Relaxed crystal structures

Lu2NiMnO6 (P21/c), relaxed in r2SCAN+U:
{"group": "P2_1/c", "cell": {"a": 5.146, "b": 5.508, "c": 8.991, "beta": 124.29}, "sites": [["Ni", "2a", 0, 0, 0], ["Mn", "2d", 0.5, 0, 0.5], ["Lu", "4e", 0.2266, 0.075, 0.7486], ["O", "4e", 0.1429, 0.1843, 0.4443], ["O", "4e", 0.26, 0.7053, 0.4381], ["O", "4e", 0.3763, 0.0422, 0.2585]]}
